Relaxed structures from a DFT study of an O vacancy in amorphous InGaZnO4 of low density (5.53 g/cm³)

They can include metastable forms and reference structures, such as a clean host or a free molecule. Learned potentials proposed many of the starting structures, and made any amorphous part.

A periodic cell (Ga24In24O95Zn24, charge +2), relaxed in HSE06:
167
Lattice="12.9385 0 0 0 12.9385 0 0 0 12.9385" pbc="T T T"
O 4.824 5.062 0.006
O 10.472 4.128 0.117
O 9.145 11.6 0.123
O 1.029 8.016 0.265
Ga 7.302 11.193 0.379
O 9.667 7.274 0.465
O 3.978 9.854 0.465
Ga 2.903 0.605 0.638
O 5.603 2.294 0.711
O 1.131 0.079 0.837
Ga 9.347 0.384 0.918
O 7.539 5.112 0.925
O 2.05 5.167 0.887
Zn 12.932 1.629 1.126
O 11.337 0.22 1.325
O 2.769 2.386 1.264
Zn 10.579 8.591 1.323
In 12.845 11.395 1.311
O 5.465 7.511 1.378
In 3.957 6.058 1.617
O 4.155 12.665 1.621
Zn 6.333 3.829 1.729
O 1.683 10.159 1.693
O 7.587 12.85 1.734
O 6.623 10.337 1.95
O 11.762 9.766 2.02
In 10.463 3.468 2.069
In 8.614 6.452 2.104
Ga 0.815 4.75 2.183
O 12.565 3.189 2.31
In 0.982 8.118 2.331
In 5.745 0.912 2.355
In 3.681 10.749 2.355
O 9.517 1.708 2.477
O 12.726 6.226 2.542
Ga 6.117 8.7 2.658
O 4.646 4.401 2.807
Ga 3.272 3.116 2.908
O 2.748 7.14 2.879
O 9.976 5.126 3.12
O 6.939 2.673 3.217
O 10.179 7.777 3.17
Zn 11.091 0.18 3.299
Zn 7.467 11.551 3.275
O 7.358 7.53 3.393
O 1.775 3.98 3.614
O 4.284 1.796 3.7
Ga 11.257 6.373 3.692
O 4.671 9.279 3.732
O 12.54 11.692 3.673
Ga 8.286 1.482 3.924
Ga 11.911 9.956 3.889
O 6.763 0.257 4.233
O 0.28 8.701 4.155
O 3.743 11.725 4.227
Zn 3.756 7.577 4.395
Zn 8.927 8.604 4.429
O 9.527 12.68 4.39
O 1.607 1.034 4.555
In 0.358 2.711 4.559
O 7.925 10.263 4.569
Ga 3.35 0.504 4.666
In 5.715 3.509 4.733
O 11.828 1.27 4.827
O 10.627 9.916 5.186
Zn 6.928 6.686 5.35
O 8.984 2.352 5.417
O 11.925 6.339 5.391
O 7.122 4.799 5.493
Zn 4.566 10.441 5.451
In 0.257 12.592 5.508
Ga 9.118 11.192 5.577
O 3.889 3.767 5.656
O 5.079 7.075 5.696
Zn 0.559 7.568 5.7
O 8.53 7.515 5.97
O 2.45 6.974 6.059
In 10.2 0.883 6.224
Zn 2.708 5.099 6.164
In 6.287 0.262 6.286
O 12.739 3.75 6.293
O 4.005 0.787 6.388
O 6.214 2.339 6.54
O 1.733 11.493 6.5
O 8.357 12.651 6.727
Ga 11.687 5.22 6.816
O 11.486 11.999 6.812
In 8.154 3.665 6.856
O 5.547 11.345 6.878
Ga 4.016 7.493 7.119
O 0.178 8.79 7.143
O 3.88 9.35 7.134
In 11.367 9.907 7.282
O 9.149 10.222 7.305
O 0.662 0.877 7.4
In 4.237 2.766 7.447
Ga 8.777 8.366 7.502
O 10.079 4.721 7.556
In 2.578 0.058 7.741
Zn 12.646 2.531 7.782
In 1.824 9.959 7.841
O 2.558 4.316 7.961
O 10.964 1.511 8.066
O 12.773 5.896 8.192
O 10.502 8.145 8.202
Zn 8.258 11.581 8.338
Ga 4.891 10.514 8.482
O 8.149 2.463 8.63
O 7.445 8.117 8.712
In 12.278 12.731 8.723
O 4.448 6.72 8.773
O 7.684 5.036 8.86
Zn 0.165 7.69 8.867
O 3.244 1.587 8.962
Ga 1.118 4.856 8.959
O 12.717 10.681 9.04
O 3.257 11.397 8.959
O 5.206 3.74 9.059
O 2.018 8.354 9.102
Ga 9.506 5.056 9.304
Zn 6.448 6.519 9.269
O 6.53 11.181 9.351
O 0.272 3.298 9.582
In 9.635 1.494 9.726
Ga 6.886 3.349 9.654
Zn 3.716 4.756 9.728
O 4.928 9.23 9.912
Ga 3.562 7.953 9.971
O 8.596 12.601 9.966
Ga 10.416 8.184 10.063
O 0.943 0.096 10.172
O 2.08 5.74 10.259
In 7.299 9.332 10.333
O 6.283 1.474 10.444
O 10.081 3.539 10.375
O 11.058 0.106 10.464
Zn 4.42 1.726 10.548
O 9.952 6.423 10.466
O 12.212 8.383 10.522
O 9.427 9.676 10.496
Ga 6.836 12.622 10.494
In 1.699 1.987 10.597
Ga 12.897 10.08 10.83
Zn 2.549 11.905 10.76
O 3.261 3.262 11.121
O 6.338 6.95 11.263
Zn 10.006 11.441 11.32
In 11.921 3.651 11.388
O 7.196 3.97 11.399
O 1.707 10.298 11.41
Zn 12.558 0.096 11.722
O 3.183 0.556 11.733
O 3.316 7.743 11.8
O 12.502 5.531 11.875
O 0.038 2.05 12.12
In 1.462 6.307 12.13
O 12.094 11.13 12.148
Zn 8.889 3.494 12.181
O 6.416 12.423 12.232
Ga 6.511 5.457 12.307
Zn 10.723 6.122 12.337
O 6.945 9.644 12.28
Zn 6.844 1.434 12.489
O 8.809 1.572 12.493
In 5.254 8.475 12.47
Ga 2.314 9.332 12.847
Zn 3.915 3.364 12.921

A periodic cell (Ga24In24O95Zn24, charge +2), relaxed in r2SCAN:
167
Lattice="12.9385 0 0 0 12.9385 0 0 0 12.9385" pbc="T T T"
O 10.503 4.14 0.107
O 9.109 11.555 0.094
O 1.024 8.047 0.265
O 3.981 9.872 0.433
Ga 7.274 11.19 0.385
O 9.67 7.289 0.456
Ga 2.958 0.531 0.585
O 1.135 0.113 0.746
O 5.56 2.295 0.698
Ga 9.368 0.33 0.902
O 7.559 5.096 0.899
O 2.065 5.151 0.874
Zn 0.582 1.971 1.09
O 11.255 0.087 1.325
O 2.683 2.351 1.281
Zn 10.626 8.568 1.325
In 12.805 11.451 1.338
O 5.475 7.517 1.361
In 3.956 6.08 1.589
O 4.189 12.656 1.616
Zn 6.338 3.831 1.702
O 1.697 10.227 1.681
O 7.604 12.828 1.738
In 10.54 3.431 2.047
O 11.859 9.686 2.041
O 6.53 10.365 1.968
In 8.623 6.437 2.104
Ga 0.867 4.875 2.244
O 12.662 3.255 2.321
In 0.95 8.213 2.337
In 5.775 0.912 2.357
In 3.739 10.731 2.356
O 9.547 1.699 2.482
O 12.719 6.304 2.55
Ga 6.111 8.69 2.664
O 4.655 4.405 2.774
Ga 3.277 3.135 2.933
O 2.703 7.129 2.865
O 10.006 5.097 3.105
O 6.964 2.675 3.185
O 10.164 7.77 3.169
Zn 11.084 0.224 3.276
Zn 7.455 11.551 3.283
O 7.356 7.528 3.398
O 4.297 1.799 3.676
O 1.819 4.054 3.66
Ga 11.243 6.369 3.702
O 12.539 11.711 3.666
O 4.659 9.242 3.754
Ga 8.315 1.488 3.927
Ga 11.932 9.973 3.921
O 6.779 0.269 4.243
O 0.345 8.77 4.219
O 3.8 11.727 4.227
Zn 3.726 7.542 4.384
Zn 8.932 8.614 4.426
O 9.537 12.689 4.406
O 1.626 1.049 4.519
In 0.367 2.737 4.55
O 7.912 10.262 4.572
Ga 3.368 0.502 4.652
In 5.743 3.521 4.712
O 11.832 1.29 4.823
O 10.618 9.913 5.186
Zn 6.923 6.704 5.343
O 9 2.368 5.42
O 11.925 6.362 5.395
O 7.154 4.82 5.461
Zn 4.578 10.42 5.462
In 0.261 12.612 5.509
O 3.889 3.755 5.607
Ga 9.113 11.2 5.58
O 5.062 7.029 5.676
Zn 0.563 7.571 5.713
O 2.437 6.961 6.048
O 8.541 7.505 5.957
Zn 2.697 5.083 6.096
In 10.204 0.888 6.248
In 6.291 0.268 6.304
O 12.762 3.776 6.293
O 4.027 0.796 6.374
O 6.231 2.366 6.539
O 1.76 11.492 6.472
Ga 11.692 5.237 6.819
O 11.492 12.016 6.825
O 8.357 12.649 6.75
In 8.162 3.681 6.861
O 5.552 11.332 6.889
Ga 4.011 7.463 7.111
O 3.901 9.326 7.135
O 0.179 8.788 7.157
In 11.369 9.917 7.302
O 9.149 10.215 7.308
O 0.679 0.89 7.401
In 4.24 2.788 7.432
Ga 8.787 8.35 7.499
O 10.091 4.725 7.558
In 2.6 0.052 7.731
Zn 12.643 2.541 7.767
In 1.838 9.956 7.833
O 2.585 4.319 7.921
O 10.975 1.521 8.099
O 12.783 5.91 8.189
O 10.513 8.119 8.199
Zn 8.276 11.569 8.36
Ga 4.912 10.49 8.497
O 8.164 2.439 8.627
O 7.434 8.11 8.693
O 7.693 5.027 8.845
O 4.463 6.696 8.769
In 12.285 12.755 8.765
Ga 1.145 4.863 8.922
Zn 0.171 7.69 8.876
O 3.267 1.588 8.958
O 12.712 10.69 9.046
O 3.268 11.38 8.954
O 5.221 3.744 9.062
O 2.031 8.328 9.083
Zn 6.451 6.502 9.246
Ga 9.517 5.065 9.308
O 6.546 11.159 9.367
O 0.278 3.312 9.549
Ga 6.904 3.33 9.649
Zn 3.745 4.767 9.735
In 9.639 1.497 9.78
O 4.925 9.212 9.946
Ga 3.561 7.925 9.971
O 8.625 12.573 9.992
Ga 10.439 8.176 10.065
O 0.952 0.095 10.204
O 2.104 5.73 10.24
In 7.338 9.303 10.349
O 6.312 1.468 10.435
O 10.08 3.558 10.384
O 11.096 0.162 10.55
Zn 4.453 1.734 10.546
In 1.718 2.003 10.545
O 9.945 6.427 10.482
O 12.235 8.377 10.529
O 9.46 9.679 10.488
Ga 6.853 12.603 10.513
Zn 2.559 11.9 10.745
Ga 12.894 10.09 10.838
O 3.287 3.262 11.123
O 6.363 6.95 11.237
Zn 10.05 11.437 11.338
In 11.942 3.679 11.368
O 7.204 3.947 11.4
O 1.721 10.292 11.379
O 3.243 0.538 11.699
Zn 12.598 0.149 11.834
O 12.511 5.576 11.849
O 3.31 7.706 11.802
O 0.142 2.135 12.124
In 1.479 6.338 12.117
Zn 8.9 3.505 12.208
O 12.087 11.129 12.153
O 6.386 12.436 12.247
Ga 6.521 5.455 12.283
Zn 10.743 6.141 12.347
O 6.957 9.631 12.3
In 5.244 8.479 12.435
Zn 6.843 1.455 12.486
O 8.808 1.565 12.493
Zn 3.905 3.361 12.926
O 4.83 5.058 12.92
Ga 2.295 9.374 12.858

A periodic cell (Ga24In24O95Zn24, charge +2), relaxed in HSE06:
167
Lattice="12.9385 0 0 0 12.9385 0 0 0 12.9385" pbc="T T T"
O 4.831 5.042 0.015
O 10.5 4.126 0.103
O 9.102 11.552 0.089
O 1.056 8.026 0.272
Ga 7.28 11.165 0.364
O 9.683 7.277 0.475
O 3.982 9.845 0.462
Ga 2.955 0.52 0.59
O 5.563 2.278 0.717
O 1.134 0.108 0.767
Ga 9.358 0.322 0.91
O 7.542 5.104 0.926
O 2.063 5.154 0.887
Zn 0.59 1.972 1.081
O 11.235 0.067 1.337
O 2.686 2.34 1.281
Zn 10.608 8.581 1.346
In 12.796 11.453 1.329
O 5.461 7.505 1.374
In 3.958 6.062 1.613
O 4.186 12.644 1.621
Zn 6.33 3.822 1.719
O 1.686 10.217 1.673
O 7.6 12.844 1.737
O 6.608 10.333 1.949
In 10.542 3.435 2.041
O 11.85 9.707 2.039
In 8.632 6.432 2.104
Ga 0.863 4.861 2.249
O 12.654 3.253 2.314
In 0.969 8.199 2.334
In 5.766 0.904 2.369
In 3.696 10.731 2.358
O 9.549 1.719 2.49
O 12.735 6.298 2.564
Ga 6.12 8.688 2.653
O 4.643 4.393 2.792
Ga 3.275 3.12 2.93
O 2.718 7.131 2.868
O 10.02 5.102 3.09
O 6.945 2.671 3.209
O 10.169 7.767 3.178
Zn 11.089 0.216 3.281
Zn 7.481 11.549 3.265
O 7.363 7.52 3.384
O 4.282 1.784 3.68
O 1.81 4.021 3.653
Ga 11.252 6.37 3.7
O 4.669 9.264 3.728
O 12.55 11.713 3.676
Ga 8.313 1.494 3.922
Ga 11.947 9.976 3.914
O 6.781 0.262 4.234
O 0.349 8.761 4.198
O 3.756 11.722 4.222
Zn 3.737 7.567 4.384
Zn 8.929 8.608 4.427
O 9.541 12.693 4.407
O 1.616 1.053 4.549
In 0.365 2.73 4.559
O 7.938 10.27 4.563
Ga 3.353 0.499 4.661
In 5.742 3.508 4.734
O 11.835 1.291 4.827
O 10.642 9.923 5.187
Zn 6.929 6.689 5.342
O 8.99 2.359 5.428
O 11.93 6.352 5.394
Zn 4.572 10.434 5.447
O 7.14 4.803 5.494
In 0.254 12.612 5.513
O 3.911 3.761 5.641
Ga 9.13 11.199 5.575
O 5.074 7.061 5.676
Zn 0.566 7.577 5.707
O 8.529 7.519 5.967
Zn 2.718 5.089 6.141
O 2.453 6.965 6.052
In 10.205 0.887 6.231
In 6.303 0.261 6.285
O 12.75 3.769 6.291
O 4.017 0.79 6.377
O 6.226 2.34 6.542
O 1.738 11.502 6.486
O 8.362 12.653 6.734
Ga 11.695 5.237 6.821
O 11.494 12.017 6.825
In 8.168 3.672 6.865
O 5.553 11.344 6.871
Ga 4.023 7.487 7.105
O 0.182 8.801 7.149
O 3.889 9.345 7.117
In 11.375 9.924 7.291
O 9.158 10.224 7.301
O 0.672 0.885 7.412
In 4.254 2.771 7.44
Ga 8.79 8.367 7.499
O 10.091 4.731 7.562
In 2.589 0.06 7.724
Zn 12.644 2.539 7.77
In 1.839 9.96 7.821
O 2.577 4.316 7.947
O 10.972 1.516 8.073
O 12.79 5.913 8.186
O 10.514 8.147 8.198
Zn 8.279 11.583 8.344
Ga 4.905 10.516 8.473
O 8.164 2.463 8.634
O 7.46 8.113 8.712
O 4.46 6.716 8.759
In 12.286 12.752 8.755
Ga 1.137 4.869 8.94
O 7.693 5.032 8.863
Zn 0.171 7.705 8.871
O 3.262 11.395 8.938
O 3.26 1.586 8.951
O 12.71 10.699 9.043
O 5.218 3.73 9.066
O 2.033 8.351 9.081
Ga 9.514 5.061 9.311
Zn 6.458 6.518 9.266
O 6.545 11.188 9.35
O 0.279 3.314 9.557
In 9.651 1.502 9.74
Ga 6.902 3.342 9.661
Zn 3.735 4.758 9.727
O 4.94 9.23 9.892
Ga 3.573 7.954 9.954
O 8.627 12.599 9.971
Ga 10.425 8.191 10.059
O 0.948 0.109 10.199
O 2.097 5.726 10.258
In 7.311 9.34 10.325
O 6.307 1.473 10.45
O 10.096 3.548 10.378
O 11.093 0.168 10.517
Zn 4.444 1.722 10.536
In 1.716 2.003 10.543
O 9.96 6.431 10.468
O 12.219 8.397 10.521
O 9.437 9.684 10.483
Ga 6.865 12.622 10.501
Zn 2.55 11.903 10.733
Ga 12.893 10.1 10.831
O 3.279 3.248 11.126
O 6.33 6.928 11.257
Zn 10.042 11.441 11.332
In 11.944 3.679 11.374
O 7.214 3.957 11.407
O 1.712 10.3 11.391
O 3.236 0.531 11.707
Zn 12.586 0.155 11.81
O 3.321 7.734 11.779
O 12.517 5.561 11.865
O 0.137 2.135 12.117
In 1.481 6.323 12.127
O 12.088 11.143 12.142
Zn 8.908 3.472 12.195
O 6.402 12.414 12.23
Ga 6.516 5.442 12.305
Zn 10.735 6.133 12.336
O 6.928 9.62 12.269
Zn 6.84 1.422 12.507
O 8.799 1.554 12.517
In 5.245 8.454 12.458
Ga 2.307 9.364 12.848
Zn 3.909 3.348 12.926

A periodic cell (Ga24In24O95Zn24, charge +2), relaxed in r2SCAN:
167
Lattice="12.9385 0 0 0 12.9385 0 0 0 12.9385" pbc="T T T"
Zn 3.967 3.3 0.046
O 10.469 4.214 0.087
O 9.154 11.612 0.1
O 1.034 8.096 0.244
O 3.965 9.953 0.391
Ga 7.37 11.143 0.36
Ga 3.012 0.471 0.519
O 9.453 7.3 0.457
O 1.166 0.055 0.639
O 5.559 2.212 0.779
O 2.112 5.262 0.811
Zn 0.678 1.901 0.933
O 7.229 5.114 0.939
Ga 9.356 0.362 0.985
O 5.497 7.591 1.181
O 2.718 2.299 1.252
O 11.222 0.08 1.382
In 3.993 6.15 1.449
In 12.729 11.444 1.357
Zn 10.546 8.369 1.543
O 1.626 10.244 1.594
O 4.211 12.611 1.597
Zn 6.318 3.693 1.781
O 7.621 12.84 1.847
O 12.844 3.306 1.885
O 6.747 10.305 1.934
In 10.755 3.548 2.039
Ga 0.887 4.902 2.134
O 11.781 9.58 2.127
In 8.375 6.278 2.196
In 1.041 8.211 2.328
In 3.586 10.736 2.341
In 5.769 0.758 2.533
O 12.786 6.376 2.535
O 9.673 1.819 2.565
Ga 6.1 8.703 2.578
O 4.566 4.398 2.666
O 2.865 7.236 2.832
Ga 3.196 3.087 2.924
O 9.017 4.44 2.894
O 10.079 7.233 3.235
Zn 10.951 0.247 3.318
O 6.797 2.589 3.374
Zn 7.621 11.515 3.355
O 7.203 7.476 3.471
O 1.763 4.097 3.637
O 12.525 11.752 3.641
O 4.236 1.781 3.7
Ga 8.602 2.84 3.738
O 4.693 9.313 3.688
O 11.5 4.291 3.917
Ga 11.456 6.123 3.864
Ga 12.069 9.992 3.955
O 0.592 8.917 4.212
O 3.358 11.709 4.183
O 6.106 12.43 4.404
In 0.082 2.907 4.471
Zn 3.721 7.562 4.514
Zn 8.907 8.299 4.484
O 8.107 10.061 4.5
O 9.575 12.449 4.512
O 1.541 1.26 4.577
Ga 3.242 0.524 4.682
In 5.565 3.707 4.74
O 11.707 1.338 4.858
Zn 4.881 10.819 5.072
O 10.819 9.683 5.254
O 7.105 4.92 5.403
O 8.953 2.568 5.504
Ga 9.352 10.921 5.512
In 0.194 12.757 5.476
O 3.712 3.749 5.611
O 11.925 6.609 5.567
Zn 6.718 6.805 5.572
Zn 2.104 4.811 5.704
Zn 0.606 7.692 5.681
O 2.291 6.761 5.849
O 4.856 6.971 5.992
In 6.322 0.587 6.192
In 10.007 0.867 6.173
O 8.366 7.553 6.191
O 4.111 0.664 6.374
O 0.146 3.985 6.381
O 1.673 11.66 6.453
O 6.13 2.62 6.58
O 11.479 12.024 6.773
O 8.164 12.832 6.795
In 8.111 3.861 6.928
Ga 11.839 5.385 6.921
O 4.497 10.124 6.884
O 0.492 9.008 7.148
Ga 3.615 6.599 7.344
In 2.393 9.948 7.263
In 11.542 9.96 7.339
O 9.188 10.275 7.316
O 0.622 0.981 7.422
In 4.192 3.054 7.518
O 10.244 4.79 7.622
In 2.548 0.137 7.738
Zn 12.573 2.618 7.729
Ga 8.865 8.421 7.682
O 2.773 4.862 7.781
O 10.907 1.548 8.01
O 10.683 8.161 8.151
O 12.919 6.055 8.291
Zn 8.169 11.6 8.274
O 2.665 8.059 8.382
O 8.135 2.469 8.63
Zn 0.671 7.822 8.699
Ga 4.888 10.562 8.682
In 12.22 12.79 8.713
O 7.753 5.068 8.799
O 3.208 1.744 8.881
Ga 1.306 4.954 8.923
O 3.169 11.37 8.885
O 6.22 11.79 8.867
O 4.689 6.515 9.049
O 7.826 8.179 9.147
Zn 6.621 6.67 9.243
O 12.274 10.742 9.2
O 5.175 3.715 9.277
Ga 9.563 5.056 9.336
O 0.38 3.426 9.473
In 9.595 1.447 9.714
Ga 6.899 3.29 9.713
Ga 3.721 7.888 9.922
Ga 10.955 8.037 9.965
O 4.887 9.315 10.033
O 8.6 12.439 9.984
O 0.947 0.086 10.115
O 2.204 5.805 10.284
O 10.105 3.541 10.375
Zn 3.987 4.882 10.392
O 12.745 8.265 10.393
O 11.064 0.209 10.543
O 6.333 1.491 10.54
Zn 4.455 1.781 10.485
In 1.689 2.003 10.492
O 9.974 6.496 10.51
Ga 6.807 12.583 10.452
Zn 2.528 11.892 10.69
Ga 12.879 10.106 10.833
O 10.095 9.369 10.927
O 3.227 3.196 11.218
O 1.742 10.247 11.245
In 11.961 3.725 11.345
O 6.629 6.996 11.335
In 8.36 8.274 11.262
O 7.302 4.026 11.373
Zn 10.12 11.418 11.364
O 3.281 0.493 11.622
O 3.341 7.806 11.732
Zn 12.619 0.128 11.769
O 12.455 5.634 11.875
O 0.117 2.115 11.987
In 1.416 6.43 12.071
Zn 8.917 3.431 12.229
O 7.148 9.638 12.183
O 12.146 11.15 12.186
O 6.397 12.324 12.203
Ga 6.464 5.43 12.257
In 5.304 8.728 12.272
O 4.655 5.117 12.503
Zn 10.68 6.131 12.452
Zn 6.804 1.31 12.572
O 8.752 1.557 12.587
Ga 2.305 9.4 12.775

A periodic cell (Ga24In24O95Zn24, charge +2), relaxed in HSE06:
167
Lattice="12.9385 0 0 0 12.9385 0 0 0 12.9385" pbc="T T T"
Zn 3.983 3.28 0.045
O 10.478 4.2 0.086
O 9.127 11.607 0.095
O 1.062 8.072 0.252
Ga 7.353 11.124 0.338
O 3.952 9.951 0.387
Ga 2.999 0.456 0.521
O 9.488 7.274 0.502
O 1.152 0.056 0.644
O 5.568 2.204 0.795
O 2.112 5.259 0.824
Zn 0.699 1.923 0.907
Ga 9.337 0.341 1.004
O 7.199 5.132 0.959
O 5.457 7.585 1.165
O 2.723 2.286 1.25
O 11.185 0.038 1.413
In 12.721 11.445 1.36
In 3.992 6.126 1.455
Zn 10.569 8.355 1.587
O 1.621 10.235 1.587
O 4.205 12.609 1.599
O 12.836 3.32 1.845
Zn 6.317 3.691 1.798
O 6.725 10.291 1.905
O 7.606 12.843 1.864
In 10.758 3.538 2.036
Ga 0.882 4.892 2.143
O 11.801 9.588 2.142
In 8.403 6.269 2.172
In 1.073 8.195 2.327
In 3.577 10.734 2.325
In 5.76 0.757 2.538
Ga 6.085 8.687 2.55
O 9.683 1.826 2.589
O 12.809 6.378 2.552
O 4.555 4.385 2.667
O 2.879 7.215 2.831
Ga 3.194 3.075 2.918
O 9.026 4.437 2.881
Zn 10.958 0.251 3.342
O 10.091 7.209 3.255
Zn 7.575 11.485 3.336
O 6.797 2.592 3.397
O 7.204 7.464 3.42
O 1.756 4.066 3.633
O 4.225 1.77 3.7
Ga 8.608 2.852 3.746
O 4.692 9.315 3.664
O 12.552 11.763 3.652
O 11.528 4.284 3.894
Ga 11.474 6.113 3.87
Ga 12.138 9.998 3.955
O 0.644 8.909 4.202
O 3.337 11.701 4.154
O 8.213 10.053 4.411
O 6.094 12.421 4.402
In 0.083 2.902 4.494
Zn 3.713 7.562 4.517
Zn 8.861 8.249 4.454
O 1.537 1.258 4.605
O 9.605 12.464 4.571
Ga 3.228 0.507 4.671
In 5.558 3.686 4.757
O 11.717 1.345 4.883
Zn 4.836 10.814 5.066
O 10.914 9.696 5.274
O 7.076 4.904 5.432
O 8.97 2.605 5.511
Ga 9.438 10.881 5.456
In 0.189 12.761 5.496
O 3.722 3.749 5.638
O 11.945 6.59 5.57
Zn 6.701 6.784 5.597
Zn 2.11 4.808 5.719
Zn 0.606 7.702 5.689
O 2.288 6.758 5.858
O 4.845 6.988 6.001
In 6.291 0.591 6.177
In 9.991 0.886 6.18
O 8.336 7.576 6.184
O 4.114 0.609 6.348
O 0.152 3.982 6.383
O 1.678 11.669 6.454
O 6.106 2.613 6.595
O 8.126 0.019 6.836
O 11.502 12.028 6.799
In 8.089 3.845 6.941
Ga 11.853 5.383 6.931
O 4.471 10.127 6.889
O 0.501 9.02 7.16
Ga 3.605 6.617 7.349
In 2.382 9.968 7.285
O 9.167 10.304 7.262
O 0.634 0.977 7.446
In 11.563 9.979 7.352
In 4.201 3.102 7.551
O 10.265 4.793 7.633
In 2.562 0.149 7.719
Zn 12.586 2.616 7.735
Ga 8.854 8.46 7.655
O 2.777 4.875 7.796
O 10.913 1.547 7.998
O 10.66 8.212 8.15
Zn 8.156 11.639 8.223
O -0.001 6.06 8.29
O 2.658 8.073 8.391
O 8.143 2.5 8.657
Zn 0.666 7.831 8.713
Ga 4.882 10.573 8.677
In 12.227 12.796 8.718
O 7.765 5.074 8.785
O 3.223 1.749 8.863
Ga 1.312 4.962 8.936
O 3.166 11.39 8.877
O 6.217 11.788 8.867
O 4.684 6.534 9.035
O 7.802 8.196 9.106
Zn 6.621 6.657 9.227
O 12.276 10.758 9.21
O 5.186 3.742 9.294
Ga 9.568 5.047 9.332
O 0.394 3.43 9.473
In 9.607 1.448 9.678
Ga 6.895 3.287 9.74
Ga 3.734 7.902 9.911
Ga 10.928 8.05 9.959
O 4.883 9.332 10.024
O 8.602 12.461 9.953
O 0.947 0.102 10.123
O 2.201 5.787 10.31
O 10.124 3.533 10.372
Zn 3.984 4.879 10.425
O 12.709 8.285 10.388
Ga 6.82 12.594 10.433
O 11.062 0.222 10.53
O 6.327 1.494 10.544
Zn 4.443 1.746 10.487
In 1.69 2.009 10.478
O 9.969 6.499 10.492
Zn 2.515 11.889 10.682
Ga 12.866 10.114 10.839
O 10.053 9.37 10.917
O 3.23 3.168 11.22
In 8.309 8.309 11.19
O 6.636 6.986 11.322
O 1.722 10.251 11.254
In 11.964 3.726 11.352
O 7.322 4.037 11.38
Zn 10.111 11.431 11.367
O 3.28 0.474 11.631
O 3.347 7.814 11.712
Zn 12.617 0.134 11.76
O 12.458 5.627 11.865
O 0.123 2.124 11.968
In 1.414 6.406 12.088
Zn 8.936 3.403 12.219
O 7.114 9.618 12.175
O 12.134 11.158 12.189
O 6.408 12.315 12.179
Ga 6.473 5.432 12.264
In 5.277 8.722 12.274
Zn 10.668 6.121 12.433
O 4.665 5.105 12.502
Zn 6.802 1.286 12.583
O 8.74 1.552 12.63
Ga 2.297 9.397 12.77
